Relaxed structures: amorphous Sn38Zn35In27 oxide

A learned potential made each cell by melting and quenching, and DFT then relaxed it at 0 K.

A cell of the glass, with its volume free (In10O59Sn15Zn14), relaxed in r2SCAN+rVV10:
98
Lattice="10.666 0 0 0 10.666 0 0 0 10.666" pbc="T T T"
O 1.174 4.313 0.257
O 0.303 7.13 0.3
O 9.991 1.825 0.394
O 1.765 9.661 0.467
O 2.298 1.687 0.725
O 4.41 4.15 0.877
O 9.139 4.777 0.904
O 7.039 2.603 0.953
Zn 6.399 8.504 1.024
Zn 3.612 9.468 1.01
O 7.337 10.428 1.15
O 6.487 6.048 1.345
Sn 0.652 0.682 1.377
O 9.875 9.804 1.366
Zn 2.644 3.381 1.592
Sn 0.315 5.589 1.604
Sn 4.073 6 1.656
Zn 0.668 8.526 1.741
Sn 5.86 1.048 1.778
Zn 8.836 2.729 1.813
Zn 6.127 4.079 2.058
O 4.084 7.901 2.19
O 2.362 5.203 2.514
O 4.456 10.433 2.529
O 0.576 7.115 2.924
Sn 8.415 10.159 2.949
O 9.662 1.255 2.958
O 5.065 2.474 3.011
O 6.761 8.601 2.981
O 1.543 0 3.062
O 10.612 4.265 3.157
Zn 6.964 6.59 3.309
O 2.12 2.598 3.398
O 7.662 3.509 3.358
O 5.174 5.455 3.374
O 6.933 0.697 3.581
O 8.676 6.009 3.799
In 3.466 1.083 4.029
Sn 4.784 8.612 3.983
O 9.62 9.36 4.313
Sn 1.654 4.32 4.386
In 0.423 1.055 4.481
Sn 6.427 2.407 4.62
Sn 9.097 4.144 4.6
In 10.063 7.311 4.563
O 3.455 7.167 4.801
O 6.077 7.331 5.147
O 3.82 9.901 5.115
O 0.144 3.139 5.4
Sn 4.754 5.714 5.403
O 0.81 5.897 5.512
O 4.905 1.597 5.577
O 3.24 4.281 5.604
O 7.999 2.433 5.82
O 2.092 1.405 5.941
O 5.922 4.148 5.869
O 8.693 4.959 6.325
O 1.163 8.991 6.272
O 10.23 0.681 6.353
In 2.293 7.197 6.549
Zn 7.163 8.204 6.523
O 9.276 7.518 6.572
O 8.008 9.92 6.603
Sn 9.922 9.417 6.797
In 4.403 2.959 7.017
In 2.8 10.33 6.954
Zn 8.19 1.081 7.238
Sn 0.536 2.198 7.295
Zn 7.574 3.903 7.408
In 10.214 5.721 7.441
O 4.058 6.166 7.363
O 5.832 8.55 7.834
O 4.254 0.751 8.1
O 9.367 2.383 8.245
O 0.791 4.002 8.155
O 1.222 6.587 8.297
O 2.996 8.633 8.302
O 6.135 3.193 8.451
O 1.571 0.989 8.593
O 10.227 9.386 8.812
Zn 5.679 10.197 8.822
O 3.438 3.442 8.876
Sn 4.657 7.401 8.93
O 7.428 0.403 9.034
O 8.825 5.129 8.981
Zn 2.159 5.067 9.313
O 6.105 5.959 9.329
In 1.249 8.306 9.514
Sn 3.206 1.555 9.636
Zn 5.059 4.369 9.691
Zn 6.738 2.001 9.811
In 10.09 3.56 9.865
In 8.735 9.901 10.181
O 3.418 6.433 10.33
O 5.003 8.913 10.382
Sn 7.822 6.034 10.461
O 4.952 1.166 10.622
O 7.957 7.989 10.581

A cell of the glass, with its volume free (In12O62Sn15Zn14), relaxed in r2SCAN+rVV10:
103
Lattice="10.9164 0 0 0 10.9164 0 0 0 10.9164" pbc="T T T"
In 7.947 0.551 0.01
O 0.805 1.802 0.061
In 6.919 6.917 0.144
O 0.456 7.105 0.072
O 9.862 10.573 0.304
Zn 1.497 3.671 0.395
Sn 7.048 3.582 0.511
Zn 4.982 9.336 0.48
In 10.01 5.638 0.628
O 6.904 9.818 0.571
In 4.361 1.912 0.907
Zn 1.469 10.82 1.141
O 7.994 5.209 1.25
O 3.331 6.222 1.237
In 9.982 8.633 1.165
Zn 1.903 7.522 1.321
Zn 10.224 2.149 1.365
O 8.298 2.209 1.361
O 10.901 4.017 1.643
O 2.936 3.183 1.741
O 3.18 0.529 1.973
O 5.679 3.262 1.997
O 7.377 7.716 2.016
O 0.997 9.1 2.026
O 4.868 8.887 2.32
O 9.854 6.773 2.486
O 0.502 1.125 2.623
Sn 7.063 9.593 2.675
O 6.185 0.487 2.751
In 3.992 4.752 2.799
O 9.053 9.784 2.84
Sn 7.928 6.125 3.094
O 5.806 6.039 3.306
Zn 4.444 10.618 3.292
Sn 2.26 1.839 3.407
Zn 0.113 4.059 3.492
Zn 6.591 2.29 3.552
In 10.678 10.55 3.896
O 2.037 3.72 3.989
Sn 4.673 7.67 4.003
O 7.939 4.324 4.086
O 3.172 6.289 4.092
Zn 10.496 7.247 4.297
O 3.875 1.197 4.52
O 6.382 8.832 4.477
O 3.522 9.297 4.54
O 4.934 3.775 4.576
O 10.881 5.465 4.843
O 10.284 2.893 4.851
O 8.522 6.941 4.855
O 1.493 0.657 5.033
O 0.261 8.84 5.006
Zn 6.161 5.075 5.146
O 6.515 1.604 5.418
In 1.978 5.11 5.55
O 9.937 0.289 5.847
Sn 9.184 4.338 5.768
O 5.355 6.915 5.849
Sn 4.674 2.4 5.98
Sn 2.938 10.455 5.985
Sn 7.232 7.779 6.123
Zn 0.208 1.816 6.189
O 8.356 9.39 6.387
O 2.913 3.406 6.581
O 7.448 5.289 6.617
In 7.952 0.67 6.663
Sn 10.435 9.377 6.788
O 8.636 2.696 7.06
O 2.039 6.381 7.113
Zn 3.856 6.993 7.145
O 3.91 0.843 7.193
O 10.365 4.73 7.373
O 4.047 8.988 7.414
O 1.532 9.944 7.366
O 5.522 2.867 7.802
O 10.373 7.658 7.841
O 0.545 2.045 8.147
O 7.104 7.737 8.167
O 6.688 0.006 8.316
In 6.397 4.73 8.33
O 4.604 5.692 8.349
In 2.408 3.074 8.521
O 9.751 10.211 8.497
Zn 5.779 9.076 8.592
Sn 9.626 3.4 8.696
In 0.749 6.288 8.809
Sn 5.153 1.157 8.867
Zn 8.877 8.337 8.9
Sn 2.74 9.359 8.943
O 2.582 7.495 9.541
Sn 10.865 0.546 9.616
O 9.181 1.704 9.65
O 7.924 4.149 9.619
O 3.594 1.994 9.829
O 4.4 10.28 9.786
O 10.74 4.571 9.906
O 2.404 4.686 9.854
Sn 3.922 6.054 10.213
O 1.497 10.25 10.151
O 5.201 7.734 10.285
O 6.154 1.811 10.584
O 8.832 7.453 10.595
O 5.728 5.061 10.691

A cell of the glass, with its volume free (In10O58Sn15Zn13), relaxed in r2SCAN+rVV10:
96
Lattice="10.6937 0 0 0 10.6937 0 0 0 10.6937" pbc="T T T"
Zn 6.097 0.133 0.425
Sn 2.756 0.324 0.626
O 5.235 5.504 0.715
O 1.242 7.582 0.742
In 10.632 1.895 0.792
O 7.85 6.596 0.915
In 4.153 7.261 1.213
O 3.683 9.328 1.312
O 0.826 0.084 1.352
O 9.4 9.138 1.381
Sn 7.221 4.77 1.635
In 4.53 3.245 1.664
Sn 7.599 8.455 1.709
Zn 10.667 5.3 1.783
O 0.531 3.424 2.07
O 3.519 1.427 2.194
O 6.515 10.426 2.249
O 9.139 1.556 2.252
O 6.513 2.813 2.288
O 5.777 7.945 2.534
Zn 1.406 7.917 2.682
Zn 10.203 10.233 2.821
O 3.219 4.219 2.888
O 8.912 4.78 2.856
Zn 4.68 9.749 2.929
Zn 2.121 2.63 2.961
O 3.143 7.101 2.959
O 6.112 5.254 3.214
Sn 7.405 1.18 3.267
O 0.715 6.084 3.436
In 9.923 3.004 3.699
O 8.211 7.755 3.652
O 0.844 9.281 3.855
O 8.783 10.558 4.171
O 0.964 1.827 4.325
Sn 2.792 5.673 4.274
Sn 6.218 6.995 4.292
Zn 6.913 4.135 4.539
O 3.765 9.616 4.536
In 9.592 6.128 4.559
O 8.092 2.569 4.665
In 1.965 0.003 4.894
O 6.208 0.792 4.907
O 4.595 6.264 5.189
O 10.319 4.262 5.426
O 7.572 5.854 5.417
Sn 8.418 9.064 5.392
O 2.914 4.016 5.525
O 6.455 8.605 5.5
Zn 1.243 3.146 5.815
O 9.864 7.762 5.929
O 3.383 1.101 5.994
O 1.989 6.609 5.966
O 6.076 3.548 6.198
In 4.91 10.109 6.19
Sn 7.273 1.672 6.39
Sn 4.21 2.806 6.482
O 0.642 10.139 6.54
Sn 1.063 8.2 6.752
Zn 3.883 6.898 6.863
O 8.156 10.403 6.958
Zn 6.773 5.395 7.128
O 3.134 8.683 7.179
Zn 9.884 4.185 7.332
O 5.533 1.38 7.389
O 1.074 2.165 7.433
O 8.792 2.317 7.472
In 10.296 0.752 7.869
O 5.139 5.838 7.993
O 8.334 4.931 8.13
O 5.656 9.389 8.086
O 3.558 3.429 8.272
O 0.825 4.877 8.289
O 8.181 7.661 8.687
O 0.608 7.76 8.653
Sn 7.564 9.576 8.89
Sn 1.623 3.204 9.066
In 3.827 9.138 9.133
Zn 5.333 1.757 9.221
O 9.531 10.175 9.303
Zn 8.261 2.613 9.486
O 10.256 2.435 9.584
Sn 4.407 4.958 9.607
O 7.201 0.946 9.662
O 1.991 10.022 9.703
Sn 8.558 6.046 9.76
Sn 1.386 6.332 9.8
O 3.488 7.082 9.81
O 4.433 0.333 10.147
O 2.504 4.728 10.347
O 5.127 3.219 10.374
In 0.204 9.177 10.508
O 7.9 4.186 10.574
O 10.328 5.651 10.611
O 2.028 2.106 10.654
O 6.7 9.012 10.668

A cell of the glass, with its volume free (In12O62Sn15Zn14), relaxed in r2SCAN+rVV10:
103
Lattice="11.0273 0 0 0 11.0273 0 0 0 11.0273" pbc="T T T"
Sn 1.078 1.734 0.132
O 3.062 1.345 0.226
In 4.064 4.863 0.189
O 2.444 8.971 0.505
In 9.548 0.185 0.695
Zn 0.517 5.11 0.723
O 5.754 3.65 0.754
O 4.986 9.926 0.88
O 0.498 3.246 1.27
O 0.465 0.338 1.466
In 5.044 7.832 1.457
O 10.243 8.559 1.498
O 8.477 4.01 1.65
O 6.947 7.131 1.66
O 7.83 10.226 1.717
Zn 8.346 8.347 1.988
O 3.728 4.413 2.241
O 6.134 1.482 2.47
Zn 2.361 9.227 2.451
Zn 4.74 0.047 2.588
Zn 7.776 5.625 2.574
O 0.621 5.73 2.562
In 10.063 3.132 2.749
O 9.263 1.171 2.795
Sn 5.409 3.327 2.756
O 2.923 0.001 2.873
Zn 0.002 7.516 2.959
O 3.824 7.989 3.12
Zn 10.871 10.861 3.194
Sn 7.521 0.327 3.515
O 9.081 7.014 3.513
In 2.205 4.852 3.604
O 0.785 9.149 3.643
O 6.631 4.492 3.787
Zn 2.585 1.438 3.947
O 5.908 10.256 3.888
O 1.341 2.962 4.108
O 4.225 2.582 4.311
Zn 5.141 8.631 4.434
O 8.687 9.902 4.534
O 9.689 4.046 4.574
O 6.563 7.291 4.682
Zn 10.468 5.75 4.871
O 10.914 0.542 5.005
O 1.361 6.157 5.075
O 3.872 5.316 5.244
Zn 5.871 5.654 5.247
Sn 8.321 8.02 5.192
O 7.644 1.457 5.332
Zn 1.101 10.032 5.342
O 2.307 0.599 5.866
In 8.266 3.402 5.939
In 0.773 2.225 6.02
Sn 4.039 3.398 6.103
Sn 2.855 6.944 6.113
O 9.847 7.106 6.055
In 9.236 0.249 6.185
O 4.298 8.297 6.169
O 5.944 3.99 6.44
O 1.749 8.685 6.573
O 2.178 3.614 6.892
O 7.446 8.637 6.946
O 9.929 2.264 6.956
O 5.326 10.378 7.147
In 3.237 10.306 7.215
O 10.106 9.673 7.287
O 4.352 1.918 7.41
O 8.17 4.885 7.422
In 0.096 7.741 7.558
O 5.592 6.465 7.691
In 6.239 1.037 7.909
Sn 5.582 8.459 7.891
O 2.666 6.37 7.989
O 8.207 0.386 8.114
O 0.03 5.43 8.106
Sn 6.261 4.734 8.365
Sn 8.523 9.371 8.511
Sn 1.813 4.709 8.658
O 2.562 0.267 8.949
Zn 9.539 1.863 8.853
O 9.302 7.467 8.891
O 6.738 2.845 8.962
O 3.863 8.919 8.975
Sn 9.279 5.379 9.109
O 4.192 4.047 9.203
Sn 3.615 2.037 9.314
O 0.935 8.125 9.441
O 1.723 2.864 9.485
O 6.724 9.219 9.462
O 5.114 0.654 9.79
O 9.403 3.51 9.873
O 7.351 5.264 10.008
Zn 2.734 7.454 9.967
O 10.685 0.954 10.059
O 9.251 9.634 10.354
Sn 3.481 10.312 10.511
O 2.06 5.422 10.564
Sn 10.435 8.008 10.655
O 4.42 6.818 10.843
Sn 7.622 3.366 10.926
O 10.103 6.048 10.909
O 7.925 1.355 10.981
In 6.657 10.74 10.987

A cell of the glass, with its volume free (In10O59Sn15Zn14), relaxed in r2SCAN+rVV10:
98
Lattice="10.7211 0 0 0 10.7211 0 0 0 10.7211" pbc="T T T"
Zn 9.244 0.505 0.18
O 0.651 0.782 0.213
O 1.698 6.548 0.288
O 4.512 8.972 0.501
O 9.684 7.549 0.607
O 7.185 5.102 0.695
O 7.268 8.769 0.82
O 3.372 1.13 1.036
O 6.196 0.709 1.056
Zn 2.06 4.718 1.424
In 5.185 5.168 1.354
O 1.869 9.004 1.355
Zn 7.587 3.3 1.495
In 7.979 6.855 1.523
Sn 0.546 7.547 1.695
Sn 1.728 0.216 1.822
O 9.112 0.094 2.032
O 9.288 3.23 2.393
Sn 7.168 10.157 2.353
O 5.807 3.376 2.511
O 0.728 5.672 2.53
Zn 4.5 8.333 2.461
In 4.867 1.452 2.559
O 3.516 5.128 2.594
O 5.962 6.996 2.557
O 0.856 1.744 2.868
O 5.219 10.067 3.218
O 8.397 5.975 3.335
Sn 9.504 1.549 3.428
Zn 9.864 4.719 3.439
O 0.273 8.134 3.552
O 8.027 8.78 3.56
O 7.344 1.022 3.712
O 2.505 10.477 3.661
O 3.553 2.249 4.027
O 3.493 7.754 4.115
In 4.498 4.077 4.177
In 1.602 6.525 4.302
Sn 7.147 7.136 4.366
O 10.501 0.307 4.734
Sn 1.743 1.293 4.729
In 9.726 9.099 4.949
O 5.876 5.58 4.993
O 8.845 2.56 5.122
O 0.037 5.165 5.061
In 4.048 9.815 5.055
O 3.083 5.335 5.406
O 5.857 8.243 5.544
Sn 7.242 1.361 5.717
O 1.06 2.71 5.863
O 5.735 2.864 5.947
Sn 4.342 6.888 5.854
O 8.62 7.426 5.858
O 0.734 7.525 6.006
O 5.545 0.28 6.249
O 2.97 0.603 6.223
O 8.19 10.213 6.24
Zn 2.064 4.174 6.613
Sn 10 6.157 6.618
O 3.397 8.46 6.706
In 6.609 4.602 6.775
In 9.938 2.998 6.892
Zn 6.545 9.383 7.026
O 8.608 4.787 7.148
Sn 4.293 1.676 7.302
O 0.54 9.989 7.302
O 8.072 1.869 7.54
O 5.223 6.146 7.487
O 0.47 4.67 7.622
Sn 1.616 8.252 7.623
Zn 9.229 0.174 7.738
O 3.591 3.554 7.692
O 10.629 7.17 8.442
O 2.552 6.181 8.505
O 10.607 1.837 8.561
O 6.353 4.231 8.833
O 5.747 9.495 8.777
O 5.451 1.562 8.917
Sn 4.333 5.062 8.933
Sn 1.062 0.228 9.011
O 2.933 1.078 9.001
Zn 7.132 2.394 9.206
O 7.643 7.193 9.248
O 2.078 9.148 9.324
O 9.586 10.073 9.431
Zn 7.924 5.254 9.514
Sn 0.807 5.51 9.46
Zn 9.289 8.2 9.526
O 9.721 4.876 10.025
Sn 6.059 8.077 10.074
In 4.734 0.16 10.249
Zn 2.829 2.544 10.312
Zn 10.204 2.979 10.292
O 4.789 6.543 10.341
O 8.39 2.267 10.646
O 1.327 3.77 10.58
O 4.034 4.031 10.62
Zn 2.972 7.956 10.567
